Relaxed surfaces of HfZr7 (P-6m2)

Miller indices refer to the conventional cell with roughly a = 6.5 Å, c = 5.2 Å. A slab's termination, or an adsorbate's site, needn't be the most stable one. Unless it was free, the lattice is the bulk crystal's, which may come from another functional.

A (0001) slab with Zr12 beyond the crystal's formula (1 Hf and 19 Zr atoms), relaxed in r2SCAN:
20
Lattice="6.4819 0 0 -3.2409 5.6135 0 0 0 25.2796" pbc="T T F"
Zr 6.475 0.004 7.642
Zr -1.58 2.824 7.581
Zr 1.579 2.831 7.596
Zr 0.005 5.57 7.581
Zr 3.241 1.871 9.944
Zr -0.002 1.867 10.046
Zr -1.625 4.681 10.027
Zr 1.623 4.682 10.046
Zr 3.243 0.01 12.63
Zr 1.628 2.802 12.638
Zr 4.854 2.801 12.63
Hf 6.481 0.001 12.657
Zr -1.628 4.682 15.248
Zr 0.002 1.864 15.277
Zr 3.24 1.871 15.256
Zr 1.628 4.679 15.277
Zr -1.625 2.817 17.666
Zr 1.629 2.802 17.691
Zr -3.23 5.607 17.695
Zr -0.011 5.612 17.666

A (0001) slab with Zr8 beyond the crystal's formula (4 Hf and 36 Zr atoms), relaxed in r2SCAN:
40
Lattice="6.4819 0 0 0 11.2269 0 0 0 25.2796" pbc="T T F"
Zr 0 0.005 7.616
Zr 1.611 2.851 7.591
Zr 4.871 2.851 7.591
Zr 0 5.585 7.591
Zr 1.663 8.423 7.598
Zr 4.819 8.423 7.598
Zr 3.241 11.208 7.598
Hf 3.241 5.63 7.655
Zr 0 1.875 10.01
Zr 3.241 1.879 9.981
Zr 1.624 4.691 10.033
Zr 4.858 4.691 10.033
Zr 0 7.49 9.968
Zr 3.241 7.487 10.046
Zr 1.611 10.301 10.025
Zr 4.87 10.301 10.025
Hf 0 0.018 12.64
Zr 3.241 0.012 12.64
Zr 1.624 2.805 12.64
Zr 4.858 2.805 12.64
Zr 0 5.643 12.64
Hf 3.241 5.612 12.64
Zr 1.6 8.425 12.64
Zr 4.882 8.425 12.64
Zr 1.624 4.691 15.247
Zr 4.858 4.691 15.247
Zr 3.241 7.487 15.234
Zr 0 1.875 15.269
Zr 3.241 1.879 15.299
Zr 0 7.49 15.312
Zr 1.611 10.301 15.255
Zr 4.87 10.301 15.255
Hf 3.241 5.63 17.624
Zr 0 0.005 17.664
Zr 1.611 2.851 17.688
Zr 4.871 2.851 17.688
Zr 0 5.585 17.689
Zr 1.663 8.423 17.681
Zr 4.819 8.423 17.681
Zr 3.241 11.208 17.681

A (0001) slab with Zr4 beyond the crystal's formula (2 Hf and 18 Zr atoms), relaxed in r2SCAN:
20
Lattice="6.4819 0 0 -3.2409 5.6135 0 0 0 25.2796" pbc="T T F"
Zr 0 1.829 7.623
Zr 3.241 1.871 7.563
Zr -1.657 4.699 7.623
Zr 1.657 4.699 7.623
Zr 3.241 0.003 9.998
Zr 1.623 2.805 9.998
Zr 4.859 2.805 9.998
Hf 0 0 10.052
Zr 0 1.872 12.64
Zr 3.241 1.871 12.64
Zr -1.62 4.678 12.64
Zr 1.62 4.678 12.64
Hf 0 0 15.228
Zr 3.241 0.003 15.281
Zr 1.623 2.805 15.281
Zr 4.859 2.805 15.281
Zr 0 1.829 17.656
Zr 3.241 1.871 17.717
Zr -1.657 4.699 17.656
Zr 1.657 4.699 17.656

A (0001) slab with Hf2Zr2 beyond the crystal's formula (4 Hf and 16 Zr atoms), relaxed in r2SCAN:
20
Lattice="6.4819 0 0 -3.2409 5.6135 0 0 0 25.2796" pbc="T T F"
Zr 0 1.832 7.62
Hf 3.241 1.871 7.596
Zr -1.654 4.697 7.62
Zr 1.654 4.697 7.62
Hf 0 0 10.046
Zr 3.241 0.004 9.994
Zr 1.624 2.805 9.994
Zr 4.858 2.805 9.994
Zr 0 1.869 12.64
Zr 3.241 1.871 12.64
Zr -1.622 4.679 12.64
Zr 1.622 4.679 12.64
Hf 0 0 15.233
Zr 3.241 0.004 15.285
Zr 1.624 2.805 15.285
Zr 4.858 2.805 15.285
Zr 0 1.832 17.659
Hf 3.241 1.871 17.683
Zr -1.654 4.697 17.659
Zr 1.654 4.697 17.659

A (0001) slab with HfZr3 beyond the crystal's formula (3 Hf and 17 Zr atoms), relaxed in r2SCAN:
20
Lattice="6.4819 0 0 -3.2409 5.6135 0 0 0 25.2796" pbc="T T F"
Zr -1.584 2.828 7.591
Zr 1.584 2.828 7.591
Zr 0 5.572 7.591
Hf 0 0 7.652
Zr 0 1.864 10.029
Zr 3.241 1.871 9.963
Zr -1.627 4.682 10.029
Zr 1.627 4.682 10.029
Hf 0 0 12.64
Zr 3.241 0.016 12.64
Zr 1.634 2.799 12.64
Zr 4.848 2.799 12.64
Zr 0 1.864 15.251
Zr 3.241 1.871 15.316
Zr -1.627 4.682 15.251
Zr 1.627 4.682 15.251
Hf 0 0 17.627
Zr -1.584 2.828 17.688
Zr 1.584 2.828 17.688
Zr 0 5.572 17.688

A (0001) slab with Zr6 beyond the crystal's formula (4 Hf and 34 Zr atoms), relaxed in r2SCAN:
38
Lattice="6.4819 0 0 0 11.2269 0 0 0 25.2796" pbc="T T F"
Zr 3.141 2.091 7.613
Zr 6.308 2.097 7.625
Zr 1.298 4.651 7.64
Zr 4.728 5.195 7.579
Zr 4.831 10.653 7.576
Zr 0.761 7.403 7.77
Zr 1.491 10.703 7.795
Zr 4.705 8.568 9.711
Hf 2.907 5.886 9.906
Zr 4.711 3.172 9.958
Zr 3.205 0.211 10.098
Zr 1.501 2.893 10.142
Zr 6.283 5.861 10.083
Hf 6.271 0.268 10.157
Zr 1.468 8.813 10.181
Zr 4.64 4.999 12.532
Zr 3.111 7.718 12.458
Zr 6.357 7.726 12.58
Zr 4.734 10.426 12.627
Zr 3.116 2.112 12.7
Zr 1.493 4.812 12.653
Zr 1.399 10.613 12.747
Zr 6.352 2.105 12.822
Zr 4.708 3.199 15.099
Hf 3.03 5.882 15.123
Zr 4.741 8.507 15.137
Zr 3.042 0.248 15.196
Zr 6.446 5.824 15.181
Zr 1.471 8.785 15.322
Hf 6.148 0.272 15.373
Zr 1.464 2.955 15.569
Zr 4.002 1.79 17.51
Zr 4.732 5.089 17.484
Zr 4.539 10.264 17.64
Zr 1.59 5.039 17.703
Zr 3.067 7.711 17.654
Zr 6.382 7.704 17.666
Zr 1.487 10.809 17.7

A (0001) slab with Hf3Zr beyond the crystal's formula (5 Hf and 15 Zr atoms), relaxed in r2SCAN:
20
Lattice="6.4819 0 0 -3.2409 5.6135 0 0 0 25.2796" pbc="T T F"
Zr -1.584 2.82 7.591
Hf 1.584 2.828 7.625
Zr 0.007 5.575 7.591
Hf 6.47 0.007 7.65
Zr 0 1.867 10.027
Zr 3.241 1.871 9.965
Zr -1.63 4.684 10.021
Zr 1.625 4.68 10.027
Zr 3.237 0.014 12.64
Zr 1.635 2.799 12.64
Zr 4.847 2.803 12.64
Hf -3.239 5.613 12.64
Zr 0 1.867 15.253
Zr 3.241 1.871 15.314
Zr -1.63 4.684 15.259
Zr 1.625 4.68 15.253
Hf 6.47 0.007 17.629
Zr -1.584 2.82 17.688
Hf 1.584 2.828 17.655
Zr 0.007 5.575 17.688

A (0001) slab with Hf8Zr4 beyond the crystal's formula (9 Hf and 11 Zr atoms), relaxed in r2SCAN:
20
Lattice="6.4819 0 0 -3.2409 5.6135 0 0 0 25.2796" pbc="T T F"
Hf 0 0 7.648
Hf -1.584 2.828 7.619
Hf 1.584 2.828 7.619
Hf 0 5.571 7.619
Zr 0 1.866 10.017
Zr 3.241 1.871 9.957
Zr -1.625 4.68 10.017
Zr 1.625 4.68 10.017
Hf 0 0 12.64
Zr 3.241 0.015 12.64
Zr 1.633 2.799 12.64
Zr 4.848 2.799 12.64
Zr 0 1.866 15.262
Zr 3.241 1.871 15.322
Zr -1.625 4.68 15.262
Zr 1.625 4.68 15.262
Hf 0 0 17.632
Hf -1.584 2.828 17.661
Hf 1.584 2.828 17.661
Hf 0 5.571 17.661

A (0001) slab with Zr4 beyond the crystal's formula (4 Hf and 32 Zr atoms), relaxed in r2SCAN:
36
Lattice="6.4819 0 0 0 11.2269 0 0 0 25.2796" pbc="T T F"
Zr 3.241 2.388 7.164
Zr 0 2.302 7.506
Zr 1.708 4.979 7.8
Zr 4.774 4.979 7.8
Zr 1.73 11.05 7.759
Zr 4.752 11.05 7.759
Zr 1.601 8.146 9.941
Zr 4.88 8.146 9.941
Zr 1.659 2.512 9.962
Zr 4.823 2.512 9.962
Zr 0 5.331 10.126
Hf 0 11.068 10.085
Hf 3.241 5.431 10.282
Zr 3.241 10.915 10.296
Zr 0 1.617 12.64
Zr 3.241 1.712 12.64
Zr 1.569 4.373 12.64
Zr 4.912 4.373 12.64
Zr 0 7.206 12.64
Zr 3.241 7.459 12.64
Zr 1.491 9.97 12.64
Zr 4.991 9.97 12.64
Hf 3.241 5.431 14.998
Zr 3.241 10.915 14.983
Zr 0 5.331 15.154
Hf 0 11.068 15.194
Zr 1.659 2.512 15.317
Zr 4.823 2.512 15.317
Zr 1.601 8.146 15.339
Zr 4.88 8.146 15.339
Zr 1.708 4.979 17.479
Zr 4.774 4.979 17.479
Zr 1.73 11.05 17.521
Zr 4.752 11.05 17.521
Zr 0 2.302 17.773
Zr 3.241 2.388 18.115

A (0001) slab with Zr6 beyond the crystal's formula (4 Hf and 34 Zr atoms), relaxed in r2SCAN:
38
Lattice="6.4819 0 0 0 11.2269 0 0 0 25.2796" pbc="T T F"
Zr 0.014 5.414 7.558
Zr 5.24 8.26 7.643
Zr 1.54 2.045 7.7
Hf 3.304 5.929 7.7
Zr 2.379 8.778 7.73
Zr 4.257 0.338 7.803
Zr 4.439 3.107 7.773
Zr 1.45 10.514 9.733
Zr 1.731 4.481 9.84
Zr 0.407 7.439 9.853
Zr 6.241 1.832 10.006
Zr 4.943 4.816 10.129
Zr 4.786 10.072 10.145
Zr 3.168 1.795 10.238
Zr 3.497 7.514 10.268
Zr 1.504 8.467 12.526
Hf 0 0.063 12.64
Zr 1.522 2.85 12.596
Hf 3.241 5.476 12.64
Zr 0 5.713 12.64
Zr 3.241 11.013 12.64
Zr 4.959 2.85 12.683
Zr 4.978 8.467 12.754
Zr 3.314 1.795 15.041
Zr 2.985 7.514 15.012
Zr 1.696 10.072 15.134
Zr 1.538 4.816 15.151
Zr 0.24 1.832 15.274
Zr 4.751 4.481 15.44
Zr 6.075 7.439 15.426
Zr 5.031 10.514 15.547
Zr 2.225 0.338 17.477
Zr 2.043 3.107 17.507
Zr 4.103 8.778 17.55
Zr 4.942 2.045 17.58
Hf 3.178 5.929 17.58
Zr 1.242 8.26 17.636
Zr 6.468 5.414 17.722

A (0001) slab (4 Hf and 28 Zr atoms), relaxed in r2SCAN:
32
Lattice="6.4819 0 0 0 11.2269 0 0 0 25.2796" pbc="T T F"
Zr 1.631 5.096 7.672
Zr 4.851 5.096 7.672
Zr 0 7.643 7.732
Zr 3.241 7.626 7.733
Zr 1.63 2.743 10.062
Zr 4.852 2.743 10.062
Zr 0 5.487 10.144
Hf 3.241 5.517 10.133
Hf 0 11.141 10.102
Zr 3.241 11.13 10.05
Zr 1.617 8.333 10.15
Zr 4.865 8.333 10.15
Zr 0 1.816 12.64
Zr 3.241 1.772 12.64
Zr 1.647 4.482 12.64
Zr 4.835 4.482 12.64
Zr 0 7.371 12.64
Zr 3.241 7.367 12.64
Zr 1.619 10.253 12.64
Zr 4.862 10.253 12.64
Zr 0 5.487 15.135
Hf 3.241 5.517 15.146
Zr 1.617 8.333 15.129
Zr 4.865 8.333 15.129
Zr 1.63 2.743 15.217
Zr 4.852 2.743 15.217
Hf 0 11.141 15.178
Zr 3.241 11.13 15.229
Zr 0 7.643 17.548
Zr 3.241 7.626 17.546
Zr 1.631 5.096 17.608
Zr 4.851 5.096 17.608
